Relaxed point defects in BiSbO4 (P-1)

Each is one defect in a periodic cell, named by the atoms that it adds and removes. Nearby atoms may have rearranged, and its site needn't be the most stable one. Unless it was free, the lattice is the bulk crystal's, which may come from another functional.

Bi in place of one O atom (Bi13O47Sb12, charge -1), loosely relaxed in r2SCAN:
72
Lattice="-1.8875 5.4828 7.5721 6.0497 -0.0866 7.558 8.9429 5.6304 -7.5758" pbc="T T T"
O 7.812 6.028 -5.443
O 9.214 7.539 -3.366
O 5 2.906 -2.369
Sb 6.653 4.075 -2.302
O 8.274 5.169 -2.229
O 7.083 7.832 -1.59
Sb 8.858 6.952 -1.523
O 10.588 5.957 -1.287
O 9.738 8.589 -1.008
Bi 4.947 6.714 -0.783
Bi 12.582 6.77 -0.732
O 6.311 4.614 -0.384
O 0.909 0.711 0.256
O 8.508 6.47 0.38
Bi 9.735 4.386 0.775
O 4.427 8.093 1.006
O 5.388 2.432 1.19
O 4.207 5.217 1.183
O 11.714 5.205 1.26
Sb 5.921 4.235 1.545
O 7.204 8.725 1.456
Sb 5.455 9.671 1.494
O 7.714 3.439 1.915
O 6.459 6.005 2.222
Sb 8.063 7.117 2.233
Sb 0.556 1.32 2.254
Bi 2.907 2.662 2.375
O 9.666 8.297 2.397
O 1.879 5.791 2.61
O 9.378 5.739 2.743
O 8.559 10.779 2.712
Bi 3.895 6.899 2.858
Bi 11.458 6.974 2.916
Bi 5.192 1.183 3.286
O 5.074 9.097 3.362
O 5.394 3.704 3.459
O 7.725 7.592 4.13
O 8.053 1.893 4.18
Bi 9.255 4.035 4.573
Bi 8.992 9.654 4.649
Bi 1.543 4.043 4.675
O 11.375 5.354 4.795
O 11.099 10.877 4.759
O 3.69 5.435 4.862
O 10.807 8.231 5.055
Sb 12.384 9.453 5.298
Sb 5.004 4.074 5.365
O 6.63 5.186 5.44
O 3.383 2.909 5.48
O 5.512 7.814 5.828
O 5.837 2.312 5.874
Sb 7.293 6.979 5.98
Sb 7.55 1.288 6.067
O 8.948 5.854 6.233
O 1.3 5.876 6.41
O 8.53 2.93 6.498
O 8.316 8.524 6.511
Bi 3.334 6.741 6.759
O 11.796 9.974 7.127
O 4.621 4.685 7.235
O 6.867 6.771 7.91
Bi 7.908 4.424 8.082
Bi 0.618 4.361 8.432
O 3.108 2.552 8.547
O 5.937 3.081 9.024
Sb 4.265 4.039 9.084
O 2.691 5.222 9.162
O 5.197 5.7 9.779
Sb 6.599 7.086 9.827
O 8.177 8.303 10.087
O 3.856 3.401 10.962
O 4.932 5.11 12.795

Bi in place of one O atom (Bi13O47Sb12, charge -3), loosely relaxed in r2SCAN:
72
Lattice="-1.8875 5.4828 7.5721 6.0497 -0.0866 7.558 8.9429 5.6304 -7.5758" pbc="T T T"
O 7.925 5.763 -5.159
O 9.184 7.57 -3.406
Sb 6.611 4.117 -2.302
O 4.955 2.933 -2.246
O 8.255 5.181 -2.23
Sb 8.838 6.978 -1.552
O 7.039 7.816 -1.608
O 10.584 6.045 -1.367
O 9.616 8.68 -1.071
Bi 4.881 6.742 -0.779
Bi 12.574 6.833 -0.689
O 6.284 4.721 -0.415
O 0.938 0.495 0.26
O 8.539 6.508 0.379
Bi 9.685 4.335 0.862
O 5.379 2.526 1.119
O 4.163 5.26 1.159
O 11.734 5.267 1.266
Sb 5.9 4.336 1.515
O 7.162 8.736 1.469
Sb 5.414 9.653 1.499
O 7.696 3.766 1.917
Sb 0.533 1.247 2.192
O 6.344 6.154 2.167
Sb 8.023 7.135 2.224
Bi 2.876 2.679 2.31
O 9.604 8.307 2.47
O 1.935 5.872 2.564
O 8.779 10.872 2.696
O 9.346 5.769 2.783
Bi 3.831 6.952 2.89
Bi 11.351 6.937 2.964
Bi 5.202 1.218 3.226
O 5.34 3.707 3.408
O 12.695 8.965 3.366
O 4.937 9.077 3.374
O 7.658 7.638 4.109
Bi 9.163 3.908 4.64
Bi 1.508 4.088 4.573
Bi 8.979 9.722 4.637
O 11.336 5.394 4.796
O 3.698 5.423 4.868
O 10.762 8.251 5.055
Sb 5.015 4.043 5.337
O 6.61 5.213 5.326
Sb 12.368 9.455 5.285
O 3.369 2.93 5.481
O 5.851 2.215 5.676
O 5.487 7.87 5.827
Sb 7.269 7.011 5.935
Sb 7.575 1.238 6.152
O 8.913 5.884 6.231
O 8.267 8.566 6.49
O 8.364 2.964 6.609
O 1.369 5.887 6.6
Bi 3.439 6.697 6.812
O 11.744 9.958 7.117
O 4.802 4.559 7.234
O 6.833 6.766 7.83
Bi 7.786 4.62 8.148
Bi 0.823 4.306 8.411
O 2.792 2.685 8.45
O 5.326 2.243 8.58
O 10.346 8.049 8.572
Sb 4.314 3.82 9.059
O 2.996 5.295 9.062
O 5.916 4.613 9.742
Sb 6.363 6.994 9.913
O 8.042 8.315 10.143
O 6.508 7.202 11.995
O 2.181 5.263 12.299
O 4.946 5.083 12.772

Bi in place of one O atom (Bi13O47Sb12, charge +2, atomic moments summing to 0.8 μB), loosely relaxed in r2SCAN:
72
Lattice="-1.8875 5.4828 7.5721 6.0497 -0.0866 7.558 8.9429 5.6304 -7.5758" pbc="T T T"
O 7.831 5.978 -5.376
O 10.77 5.638 -4.832
O 9.299 7.596 -3.405
O 5.009 2.846 -2.382
Sb 6.637 4.065 -2.301
O 8.248 5.179 -2.266
Sb 8.868 6.947 -1.566
O 7.081 7.791 -1.608
O 10.56 5.9 -1.324
O 9.74 8.618 -1.05
Bi 4.906 6.711 -0.786
Bi 12.512 6.717 -0.756
O 6.252 4.63 -0.406
O 1.051 0.824 0.316
O 8.541 6.512 0.354
Bi 9.707 4.392 0.729
O 4.763 2.638 1.037
O 4.453 8.091 1.006
O 11.999 8.114 0.99
O 11.705 5.213 1.202
O 4.13 5.299 1.172
Sb 5.816 4.216 1.477
Sb 5.449 9.667 1.5
O 7.239 8.8 1.57
O 7.509 3.21 1.681
Sb 0.491 1.382 2.228
O 6.434 5.952 2.177
Sb 8.027 7.086 2.209
O 9.628 8.291 2.46
Bi 3.198 2.439 2.69
O 9.351 5.708 2.714
O 1.843 5.767 2.688
Bi 11.416 6.929 2.914
Bi 3.868 6.969 2.911
O 5.24 3.682 3.359
O 5.031 9.082 3.366
O 7.956 1.858 4.139
O 7.68 7.532 4.118
Bi 9.267 4.043 4.601
Bi 8.924 9.564 4.612
Bi 1.405 4.185 4.794
O 11.314 5.31 4.788
O 11.129 10.851 4.803
O 3.674 5.448 4.871
O 3.308 2.853 5.147
O 10.758 8.256 5.098
Sb 4.967 4.046 5.308
Sb 12.377 9.399 5.342
O 6.588 5.132 5.395
O 5.785 2.252 5.778
O 5.514 7.819 5.921
Sb 7.267 6.912 5.956
Sb 7.563 1.34 6.078
O 8.919 5.779 6.227
O 1.323 5.856 6.318
O 8.537 2.935 6.533
O 8.296 8.474 6.484
Bi 3.385 6.727 6.766
O 4.49 4.5 7.169
O 11.873 10.05 7.16
O 6.991 6.548 7.9
Bi 8.091 4.488 8.202
Bi 0.64 4.333 8.513
O 5.921 3.058 9.037
Sb 4.215 3.971 9.051
O 2.676 5.191 9.162
O 5.161 5.69 9.613
Sb 6.582 7.043 9.798
O 8.101 8.298 10.025
O 3.856 3.45 10.985
Bi 3.546 6.408 11.083
O 4.975 5.078 12.844

Bi in place of one O atom (Bi13O47Sb12, charge +4, atomic moments summing to 0.8 μB), loosely relaxed in r2SCAN:
72
Lattice="-1.8875 5.4828 7.5721 6.0497 -0.0866 7.558 8.9429 5.6304 -7.5758" pbc="T T T"
O 8.133 5.926 -5.276
O 9.262 7.568 -3.338
O 5.03 2.809 -2.514
Sb 6.623 4.051 -2.309
O 8.244 5.112 -2.263
O 7.071 7.798 -1.608
Sb 8.831 6.84 -1.525
O 10.556 5.851 -1.326
O 2.668 2.959 -1.024
O 9.714 8.518 -0.945
Bi 4.966 6.748 -0.825
Bi 12.561 6.729 -0.843
O 6.176 4.544 -0.425
O 1.065 0.91 0.341
O 8.482 6.382 0.354
Bi 9.827 4.386 0.771
Bi 9.434 9.948 0.914
O 4.912 2.473 1.114
O 11.832 5.287 1.25
O 4.093 5.049 1.364
Sb 5.915 4.137 1.466
Sb 5.56 9.747 1.483
O 7.295 8.775 1.586
O 7.633 3.256 1.704
O 6.436 5.927 2.143
Sb 8.064 7.028 2.21
Sb 0.71 1.49 2.259
O 9.684 8.239 2.369
O 1.784 5.693 2.616
O 2.273 0.33 2.724
O 9.397 5.668 2.707
Bi 11.51 6.955 2.877
Bi 3.939 7.192 2.884
Bi 4.607 1.026 2.98
Bi 3.163 3.913 3.033
O 5.053 9.12 3.337
O 5.371 3.617 3.406
O 7.701 7.495 4.105
O 8.061 1.882 4.197
Bi 9.31 4.019 4.5
Bi 8.914 9.594 4.623
O 3.824 5.344 4.679
O 11.326 5.32 4.81
O 11.106 10.841 4.782
Bi 0.872 4.099 4.903
O 3.449 2.821 5.156
O 10.717 8.269 5.166
Sb 12.339 9.427 5.318
Sb 5.064 3.981 5.419
O 6.714 5.047 5.587
O 5.464 7.765 5.837
Sb 7.245 6.976 5.946
O 5.87 2.269 5.957
Sb 7.593 1.357 6.079
O 1.273 5.764 6.347
O 8.919 5.871 6.299
O 8.238 8.545 6.44
Bi 3.284 6.74 6.737
O 11.956 10.102 7.146
O 4.608 4.602 7.23
Bi 7.916 4.532 7.807
O 6.85 6.572 7.899
O 10.534 8.107 8.523
O 3.356 2.408 8.602
O 2.617 5.047 8.96
Sb 4.304 4.007 9.108
O 6.11 3.272 9.251
Sb 6.505 6.995 9.847
O 4.896 5.818 9.863
O 8.087 8.251 10.058
O 3.836 3.427 10.994
O 5.015 5.008 12.925

Bi in place of one O atom (Bi13O47Sb12, charge -2, atomic moments summing to 0.8 μB), loosely relaxed in r2SCAN:
72
Lattice="-1.8875 5.4828 7.5721 6.0497 -0.0866 7.558 8.9429 5.6304 -7.5758" pbc="T T T"
O 7.982 5.761 -5.14
O 9.265 7.588 -3.407
O 4.967 2.911 -2.279
Sb 6.609 4.117 -2.31
O 8.254 5.18 -2.232
Sb 8.85 6.969 -1.565
O 7.052 7.798 -1.631
O 10.585 6.027 -1.359
O 9.61 8.694 -1.08
Bi 4.861 6.747 -0.765
Bi 12.572 6.829 -0.696
O 6.241 4.729 -0.437
O 1.007 0.503 0.266
O 8.561 6.528 0.373
Bi 9.709 4.367 0.847
O 11.718 8.306 0.87
O 5.183 2.576 1.102
O 4.139 5.285 1.173
O 11.774 5.299 1.256
Sb 5.871 4.34 1.491
O 7.19 8.745 1.474
Sb 5.444 9.67 1.502
O 7.671 3.728 1.789
Sb 0.567 1.27 2.169
O 6.344 6.145 2.156
Sb 8.02 7.126 2.223
Bi 2.967 2.7 2.407
O 9.603 8.304 2.496
O 8.837 10.908 2.712
O 9.334 5.757 2.785
Bi 3.814 6.973 2.886
Bi 11.359 6.925 2.975
Bi 5.241 1.151 3.262
O 5.359 3.701 3.397
O 12.701 8.951 3.367
O 4.953 9.084 3.371
O 7.647 7.628 4.11
O 8.347 1.774 4.417
Bi 8.964 9.699 4.638
Bi 9.184 3.929 4.684
Bi 1.411 4.145 4.711
O 11.311 5.378 4.785
O 3.716 5.45 4.862
O 10.759 8.263 5.075
Sb 5.004 4.042 5.315
O 6.615 5.185 5.347
Sb 12.382 9.44 5.288
O 3.345 2.913 5.375
O 5.852 2.219 5.691
Sb 7.259 6.993 5.932
O 5.48 7.871 5.855
Sb 7.582 1.255 6.15
O 8.901 5.874 6.256
O 1.379 5.796 6.457
O 8.247 8.548 6.502
O 8.451 2.898 6.711
Bi 3.439 6.695 6.786
O 11.795 9.994 7.119
O 4.731 4.534 7.208
O 6.811 6.695 7.82
Bi 7.741 4.646 8.204
Bi 0.831 4.288 8.47
O 5.313 2.223 8.565
O 10.361 8.079 8.566
Sb 4.3 3.803 9.048
O 2.978 5.284 9.081
O 5.892 4.611 9.721
Sb 6.345 7.056 9.904
O 7.952 5.817 10.125
O 8.018 8.345 10.136
O 2.209 5.26 12.303
O 4.992 5.06 12.764

Bi in place of one Sb atom (Bi13O48Sb11, charge -2), loosely relaxed in r2SCAN:
72
Lattice="-1.8875 5.4828 7.5721 6.0497 -0.0866 7.558 8.9429 5.6304 -7.5758" pbc="T T T"
O 8.116 5.979 -5.255
O 5.417 5.387 -2.709
O 5.019 2.778 -2.38
Sb 6.663 3.928 -2.268
O 8.397 4.696 -2.276
Bi 8.782 6.916 -1.617
O 6.932 8.159 -1.375
O 10.693 5.608 -1.144
Bi 4.968 6.818 -0.836
Bi 12.481 6.807 -0.833
O 6.306 4.608 -0.382
O 1.111 0.942 0.323
O 8.536 6.471 0.553
Bi 9.779 4.447 0.782
O 4.878 2.568 0.968
O 4.518 8.176 0.974
O 4.157 5.228 1.246
O 12.221 8.05 1.157
O 11.753 5.271 1.45
Sb 5.846 4.165 1.496
O 7.593 3.224 1.634
Sb 5.508 9.771 1.561
O 7.234 8.793 1.686
Sb 0.741 1.55 2.173
O 2.389 2.751 2.241
O 6.429 5.913 2.267
Sb 8.045 7.052 2.318
O 9.661 8.288 2.407
O 2.065 0.199 2.704
O 1.732 5.672 2.686
Bi 3.865 6.991 2.843
Bi 4.121 1.439 2.866
O 9.382 5.701 2.878
Bi 11.456 7.018 2.975
O 5.406 3.533 3.342
O 4.972 9.022 3.349
O 0.416 2.206 3.954
O 8.046 1.919 4.145
O 7.661 7.503 4.196
Bi 9.293 4.017 4.641
Bi 1.633 4.029 4.669
Bi 8.787 9.597 4.722
O 3.78 5.363 4.797
O 3.469 2.73 4.95
Sb 5.056 3.951 5.247
O 10.683 8.387 5.174
Sb 12.294 9.65 5.333
O 6.68 5.037 5.379
O 5.845 2.247 5.869
O 5.476 7.626 5.918
Sb 7.58 1.308 5.999
Sb 7.273 6.82 6.036
O 8.984 5.793 6.198
O 1.315 5.813 6.283
O 8.584 2.892 6.508
O 1.291 2.92 6.589
O 8.273 8.391 6.571
Bi 3.362 6.591 6.773
O 4.487 4.418 7.141
O 11.838 10.287 7.238
O 6.864 6.395 7.923
Bi 0.533 4.23 8.323
Bi 8.175 4.303 8.303
O 2.524 5.098 8.853
O 5.988 3.179 9.036
Sb 4.221 4.062 9.116
O 4.864 5.841 9.74
Sb 6.477 6.975 9.807
O 8.091 8.178 9.976
O 3.746 3.526 11.007
O 2.132 5.414 12.39
O 5.04 5.041 12.942

Bi in place of one Sb atom (Bi13O48Sb11, charge -1, atomic moments summing to 0.9 μB), loosely relaxed in r2SCAN:
72
Lattice="-1.8875 5.4828 7.5721 6.0497 -0.0866 7.558 8.9429 5.6304 -7.5758" pbc="T T T"
O 8.094 5.984 -5.295
O 5.379 5.403 -2.716
O 5.014 2.794 -2.384
Sb 6.643 3.969 -2.267
O 8.348 4.867 -2.287
Bi 8.854 6.927 -1.575
O 6.993 8.064 -1.462
O 10.678 5.675 -1.188
Bi 4.951 6.778 -0.823
Bi 12.544 6.781 -0.829
O 6.277 4.617 -0.38
O 1.123 0.942 0.33
O 8.534 6.466 0.519
Bi 9.778 4.408 0.806
O 4.849 2.575 0.982
O 4.505 8.162 0.995
O 12.195 8.069 1.116
O 4.147 5.234 1.257
O 11.762 5.256 1.411
Sb 5.835 4.167 1.505
O 7.582 3.223 1.627
Sb 5.508 9.751 1.555
O 7.24 8.785 1.658
Sb 0.729 1.53 2.188
O 6.427 5.922 2.25
O 2.362 2.744 2.296
Sb 8.04 7.055 2.311
O 9.653 8.29 2.417
O 2.055 0.17 2.695
O 1.728 5.675 2.698
O 9.369 5.693 2.834
Bi 4.133 1.448 2.875
Bi 3.863 6.993 2.857
Bi 11.464 7.009 2.945
O 5.395 3.535 3.353
O 5.002 9.036 3.366
O 0.421 2.11 4.023
O 8.041 1.923 4.146
O 7.675 7.516 4.191
Bi 9.271 4.016 4.649
Bi 1.649 4.045 4.657
Bi 8.858 9.591 4.703
O 3.756 5.348 4.811
O 3.47 2.726 5.004
O 10.713 8.363 5.171
Sb 5.058 3.955 5.263
Sb 12.329 9.611 5.314
O 6.667 5.066 5.364
O 5.848 2.243 5.88
O 5.494 7.694 5.923
Sb 7.587 1.304 5.998
Sb 7.274 6.84 6.033
O 8.976 5.799 6.212
O 1.328 5.812 6.265
O 8.578 2.895 6.51
O 1.236 2.918 6.572
O 8.265 8.425 6.552
Bi 3.363 6.612 6.773
O 4.521 4.441 7.156
O 11.866 10.206 7.215
O 6.876 6.404 7.924
Bi 8.167 4.3 8.323
Bi 0.52 4.265 8.36
O 2.524 5.116 8.859
O 5.98 3.169 9.101
Sb 4.216 4.066 9.11
O 4.855 5.844 9.744
Sb 6.468 6.973 9.808
O 8.084 8.182 9.976
O 3.761 3.495 10.991
O 2.135 5.366 12.385
O 5.051 5.029 12.938

Sb in place of one O atom (Bi12O47Sb13, charge +1), loosely relaxed in r2SCAN:
72
Lattice="-1.8875 5.4828 7.5721 6.0497 -0.0866 7.558 8.9429 5.6304 -7.5758" pbc="T T T"
O 8.149 5.957 -5.323
O 9.337 7.513 -3.28
O 5.059 2.842 -2.443
Sb 6.654 4.098 -2.22
O 8.3 5.13 -2.119
O 7.111 7.803 -1.58
Sb 8.898 6.909 -1.469
O 10.628 5.861 -1.224
O 2.643 2.845 -1.113
O 9.884 8.517 -0.94
Bi 12.635 6.735 -0.726
O 6.174 4.642 -0.338
O 1.1 0.838 0.223
O 8.556 6.472 0.422
Bi 9.837 4.387 0.784
O 12.12 8.129 1.036
O 4.673 2.725 1.13
O 4.596 8.128 1.083
O 11.848 5.244 1.288
O 4.272 5.289 1.486
O 7.636 3.189 1.589
Sb 5.969 4.188 1.579
Sb 5.589 9.728 1.555
O 7.337 8.792 1.665
Sb 2.917 3.877 2.012
Sb 0.802 1.482 2.3
O 6.58 5.923 2.274
Sb 8.138 7.069 2.289
O 9.724 8.29 2.463
O 1.786 5.651 2.74
O 2.239 0.109 2.807
O 9.462 5.693 2.762
Bi 11.534 6.995 2.921
Bi 3.924 7.125 2.993
Bi 4.369 1.199 3.052
O 5.525 3.519 3.423
O 5.082 9.161 3.427
O 8.078 1.864 4.123
O 7.762 7.575 4.172
Bi 9.309 3.997 4.575
Bi 8.99 9.613 4.673
Bi 1.493 3.964 4.798
O 3.663 5.4 4.831
O 11.341 5.339 4.873
O 3.422 2.719 5.194
Sb 4.955 4.001 5.232
O 6.495 5.258 5.243
O 10.777 8.304 5.179
Sb 12.427 9.448 5.343
Sb 7.603 1.207 5.945
O 5.902 2.324 5.916
O 5.532 7.861 5.949
Sb 7.268 6.943 5.98
O 8.847 5.721 6.232
O 1.358 5.715 6.279
O 8.375 8.421 6.574
Bi 3.294 6.68 6.75
Bi 10.863 6.639 6.774
O 4.511 4.548 7.152
O 11.995 10.051 7.194
Bi 7.183 4.129 7.492
O 6.821 6.429 7.889
Bi 0.474 4.314 8.41
O 2.527 5.212 8.884
Sb 4.146 4.116 9.11
O 5.892 3.362 9.27
O 4.77 5.95 9.786
Sb 6.511 6.925 9.797
O 8.109 8.182 9.982
O 3.681 3.478 10.967
O 2.233 5.277 12.445
O 5.105 4.93 12.804

Sb in place of one O atom (Bi12O47Sb13, charge +3), loosely relaxed in r2SCAN:
72
Lattice="-1.8875 5.4828 7.5721 6.0497 -0.0866 7.558 8.9429 5.6304 -7.5758" pbc="T T T"
O 9.394 7.64 -3.22
O 5.046 2.871 -2.331
Sb 6.681 4.087 -2.239
O 8.31 5.203 -2.143
O 7.063 7.82 -1.703
O 10.669 6.176 -1.405
Sb 8.814 7.013 -1.425
O 9.63 8.747 -0.893
Bi 4.898 6.72 -0.829
Bi 12.779 6.587 -0.523
O 6.246 4.703 -0.363
O 0.782 0.809 0.062
O 8.481 6.533 0.419
Bi 9.66 4.338 0.805
O 4.945 2.602 1.003
Bi 2.213 4.234 0.969
O 12.022 8.124 0.976
O 4.546 8.001 1.091
O 11.68 5.113 1.158
O 4.164 5.259 1.304
Sb 5.867 4.258 1.519
Sb 5.449 9.628 1.532
O 7.573 3.227 1.635
O 7.28 8.854 1.702
Sb 0.507 1.327 1.957
O 13.752 5.958 1.997
O 6.445 5.99 2.262
Sb 8.045 7.086 2.278
O 9.642 8.313 2.453
O 2.571 2.755 2.634
O 9.354 5.686 2.717
Bi 4.943 1.411 2.814
O 1.741 5.68 2.778
Bi 11.464 6.929 2.915
Bi 3.906 6.984 2.929
O 5.404 3.612 3.373
O 5.078 9.09 3.422
O 8.014 1.929 4.085
Sb 2.355 1.317 4.186
O 7.754 7.496 4.211
Bi 9.254 4.042 4.684
Bi 1.437 4.348 4.71
Bi 8.932 9.328 4.702
O 11.395 5.346 4.814
O 3.63 5.303 4.853
O 11.161 10.902 4.894
O 10.785 8.228 5.028
O 3.25 2.72 5.314
Sb 4.985 3.969 5.289
O 6.553 5.143 5.292
Sb 12.418 9.486 5.255
O 5.736 2.212 5.71
Sb 7.511 1.342 5.912
O 5.57 7.833 5.992
Sb 7.268 6.792 6.066
O 8.953 5.732 6.211
O 1.29 5.904 6.304
O 8.439 2.933 6.504
O 8.372 8.365 6.567
Bi 3.412 6.694 6.728
O 4.59 4.482 7.17
O 11.899 9.88 7.167
O 6.948 6.339 7.949
Bi 0.547 4.286 8.421
O 2.591 5.176 8.918
Sb 4.204 4.002 9.049
O 5.945 3.074 9.112
O 4.936 5.816 9.701
Sb 6.549 6.992 9.772
O 8.129 8.195 9.914
O 3.798 3.391 10.914
O 5.084 5.032 12.717

Sb in place of one O atom (Bi12O47Sb13, charge +5), loosely relaxed in r2SCAN:
72
Lattice="-1.8875 5.4828 7.5721 6.0497 -0.0866 7.558 8.9429 5.6304 -7.5758" pbc="T T T"
O 8.058 5.892 -5.231
O 9.29 7.574 -3.382
O 5.031 2.819 -2.501
Sb 6.622 4.061 -2.306
O 8.241 5.124 -2.282
O 7.075 7.802 -1.638
Sb 8.823 6.845 -1.536
O 10.536 5.849 -1.35
O 2.667 2.945 -1.016
O 9.701 8.52 -0.95
Bi 12.542 6.723 -0.871
Bi 4.961 6.761 -0.864
O 6.166 4.568 -0.423
O 8.463 6.378 0.34
O 1.016 0.97 0.39
Bi 9.805 4.38 0.766
O 4.996 2.45 1.069
O 11.811 5.272 1.234
O 4.077 4.99 1.44
Sb 5.946 4.131 1.463
Sb 5.533 9.727 1.455
O 7.281 8.785 1.581
O 7.649 3.25 1.749
O 6.432 5.92 2.15
Sb 8.059 7.031 2.196
Sb 0.582 1.457 2.266
O 9.681 8.242 2.327
O 1.817 5.643 2.634
O 2.232 0.546 2.669
O 9.392 5.667 2.694
Bi 11.493 6.939 2.863
Bi 3.96 7.237 2.898
Bi 4.55 1.079 2.963
Sb 3.246 4.054 3.064
O 5.044 9.13 3.333
O 5.294 3.633 3.388
O 7.716 7.494 4.102
O 8.089 1.857 4.207
Bi 9.295 4.015 4.498
O 3.787 5.294 4.613
Bi 8.901 9.577 4.62
O 11.113 10.856 4.747
O 11.323 5.326 4.798
Bi 0.931 4.107 4.889
O 10.721 8.289 5.145
O 3.433 2.852 5.182
Sb 12.351 9.447 5.3
Sb 5.058 3.967 5.449
O 6.695 5.045 5.561
O 5.468 7.771 5.843
O 5.86 2.243 5.93
Sb 7.246 6.963 5.947
Sb 7.583 1.345 6.088
O 8.913 5.844 6.305
O 1.25 5.753 6.407
O 8.253 8.536 6.421
Bi 3.276 6.768 6.754
O 11.947 10.107 7.134
O 4.671 4.598 7.274
Bi 7.932 4.509 7.831
O 6.883 6.573 7.913
Bi 0.482 4.326 8.466
O 10.522 8.086 8.517
O 3.455 2.379 8.614
O 2.606 5.021 8.996
Sb 4.321 4.006 9.143
O 6.176 3.202 9.323
O 4.933 5.781 9.879
Sb 6.531 6.971 9.859
O 8.1 8.239 10.061
O 3.881 3.396 11.001
O 5.025 5.011 12.949

Sb in place of one O atom (Bi12O47Sb13, charge +7), loosely relaxed in r2SCAN:
72
Lattice="-1.8875 5.4828 7.5721 6.0497 -0.0866 7.558 8.9429 5.6304 -7.5758" pbc="T T T"
O 7.934 6.008 -5.465
O 9.503 7.406 -3.447
O 5.02 2.865 -2.374
Sb 6.634 4.096 -2.248
O 8.265 5.233 -2.207
O 7 7.85 -1.789
Sb 8.692 7.001 -1.456
O 10.632 6.161 -1.382
O 9.624 8.678 -1.08
Bi 4.888 6.718 -0.762
O 6.223 4.723 -0.385
Bi 12.83 6.594 -0.294
O 0.939 0.916 0.286
O 8.498 6.486 0.38
Bi 9.752 4.338 0.838
O 4.878 2.631 1.056
O 4.475 8.066 1.076
O 12.123 8.127 1.066
O 11.828 5.216 1.224
O 4.195 5.337 1.233
Sb 5.873 4.271 1.507
O 7.605 3.257 1.599
Sb 5.509 9.592 1.559
O 7.317 8.837 1.656
Sb 0.503 1.506 2.07
O 6.45 6.003 2.232
Sb 8.066 7.055 2.219
O 9.641 8.311 2.447
O 2.337 0.931 2.567
O 9.42 5.703 2.683
Bi 5.062 1.396 2.818
O 1.814 5.761 2.783
Bi 3.934 6.996 2.967
Bi 11.423 6.967 3.047
O 5.374 3.648 3.368
O 5.121 9.094 3.432
O 7.944 1.961 4.109
O 7.772 7.413 4.18
Sb 2.431 1.142 4.517
Bi 9.261 4.04 4.619
Bi 1.423 4.446 4.647
Bi 8.786 9.247 4.594
O 11.326 5.35 4.816
O 3.582 5.294 4.904
O 3.214 2.792 4.956
O 10.721 8.361 5.038
Sb 12.342 9.546 5.249
Sb 5.011 4.009 5.285
O 6.575 5.152 5.302
O 5.689 2.242 5.813
Sb 7.474 1.402 5.973
O 5.514 7.826 5.978
Sb 7.209 6.824 6.057
O 1.225 5.889 6.278
O 8.891 5.694 6.362
O 8.469 2.961 6.496
O 8.308 8.386 6.494
Bi 3.371 6.735 6.744
O 4.63 4.474 7.183
O 11.912 9.972 7.153
O 6.986 6.371 7.975
Bi 8.282 4.444 8.205
Bi 0.623 4.268 8.322
O 2.639 5.198 8.89
Sb 4.242 4.065 9.065
O 6.08 3.229 9.286
O 4.996 5.848 9.706
Sb 6.588 7.054 9.819
O 8.148 8.27 10.007
O 3.801 3.507 10.944
O 2.038 5.42 12.329
O 4.918 5.154 12.808

Sb in place of one O atom (Bi12O47Sb13, charge -1), loosely relaxed in r2SCAN:
72
Lattice="-1.8875 5.4828 7.5721 6.0497 -0.0866 7.558 8.9429 5.6304 -7.5758" pbc="T T T"
O 7.806 6.036 -5.448
O 9.202 7.534 -3.371
O 5.011 2.891 -2.394
Sb 6.653 4.072 -2.299
O 8.272 5.166 -2.22
O 7.085 7.846 -1.598
Sb 8.856 6.952 -1.525
O 10.586 5.952 -1.292
O 9.746 8.579 -1.012
Bi 4.953 6.731 -0.795
Bi 12.581 6.77 -0.736
O 6.29 4.609 -0.385
O 0.926 0.74 0.269
O 8.499 6.465 0.376
Bi 9.731 4.382 0.775
O 4.429 8.1 1.009
O 5.334 2.442 1.168
O 4.199 5.228 1.168
O 11.707 5.206 1.263
Sb 5.907 4.223 1.544
O 7.201 8.722 1.457
Sb 5.455 9.679 1.494
O 7.7 3.412 1.881
O 6.449 5.997 2.212
Sb 8.058 7.109 2.231
Sb 0.554 1.323 2.257
Sb 2.861 2.612 2.434
O 9.661 8.29 2.392
O 1.875 5.793 2.641
O 9.368 5.728 2.741
O 8.551 10.783 2.709
Bi 3.889 6.921 2.871
Bi 11.457 6.984 2.91
Bi 5.122 1.212 3.241
O 5.084 9.097 3.364
O 5.391 3.702 3.455
O 7.716 7.586 4.129
O 8.049 1.906 4.179
Bi 9.257 4.039 4.586
Bi 8.987 9.659 4.642
Bi 1.558 4.031 4.668
O 11.381 5.355 4.794
O 11.087 10.892 4.762
O 3.704 5.434 4.864
O 10.806 8.247 5.058
Sb 12.383 9.473 5.295
Sb 5.019 4.075 5.366
O 6.646 5.181 5.43
O 3.4 2.909 5.48
O 5.521 7.817 5.847
O 5.849 2.319 5.885
Sb 7.299 6.97 5.987
Sb 7.561 1.296 6.063
O 8.969 5.863 6.208
O 1.301 5.864 6.399
O 8.568 2.922 6.511
O 8.321 8.524 6.505
Bi 3.325 6.735 6.753
O 11.805 9.987 7.13
O 4.633 4.679 7.239
O 6.898 6.743 7.916
Bi 8.023 4.416 8.134
Bi 0.609 4.357 8.431
O 3.123 2.552 8.552
O 5.943 3.072 9.062
Sb 4.274 4.046 9.089
O 2.681 5.213 9.142
O 5.173 5.715 9.774
Sb 6.589 7.073 9.828
O 8.168 8.299 10.076
O 3.843 3.413 10.962
O 4.938 5.113 12.81
